Relaxed structures from a DFT study of atomic O adsorbed on bare InAs(110)

They can include metastable forms and reference structures, such as a clean host or a free molecule. Learned potentials proposed many of the starting structures, and made any amorphous part.

A slab (As30In30O), relaxed in r2SCAN+rVV10 with the first 24 atoms held:
61
Lattice="12.9027 0 0 0 12.1648 0 0 0 26" pbc="T T F"
As 2.15 1.718 5.001
As 6.451 1.719 5
As 10.752 1.718 5.001
As 2.151 7.801 5
As 6.451 7.801 5
As 10.752 7.801 5
In 0 0.429 5.724
In 4.301 0.43 5.723
In 8.601 0.43 5.723
In 0 6.512 5.723
In 4.301 6.512 5.723
In 8.602 6.512 5.723
In 2.15 3.001 7.326
In 6.451 3 7.326
In 10.753 3.001 7.326
In 2.151 9.083 7.326
In 6.451 9.083 7.326
In 10.752 9.083 7.326
As 0 4.536 7.421
As 4.301 4.535 7.42
As 8.602 4.535 7.42
As 0 10.617 7.421
As 4.301 10.618 7.421
As 8.602 10.618 7.421
In 4.305 0.026 9.529
In 8.617 6.091 9.547
As 6.443 7.589 9.523
In 8.621 -0.001 9.559
As 6.466 1.547 9.559
As 2.151 1.55 9.573
As 10.764 1.554 9.566
In 0.015 6.069 9.582
In 4.264 6.066 9.578
As 10.766 7.637 9.57
As 2.138 7.66 9.59
In 0.01 12.152 9.576
As 4.319 10.545 11.588
As 0.019 4.505 11.725
As 4.242 4.504 11.713
As 8.572 4.572 11.693
In 6.473 9.027 11.736
As 8.591 10.617 11.701
In 6.428 3.035 11.764
In 10.717 3.049 11.777
In 10.763 9.097 11.807
As 12.882 10.675 11.768
In 2.128 2.875 11.9
In 2.11 9.106 11.859
In 4.718 0.109 13.435
In 8.575 0.458 13.355
In 12.723 0.545 13.417
In 4.282 6.503 13.385
In 8.595 6.535 13.404
In 12.89 6.501 13.398
As 6.483 1.797 14.131
As 10.602 1.828 14.131
As 6.429 7.815 14.096
As 10.75 7.806 14.129
As 2.138 7.783 14.15
As 1.966 1.714 14.354
O 2.972 0.258 14.463
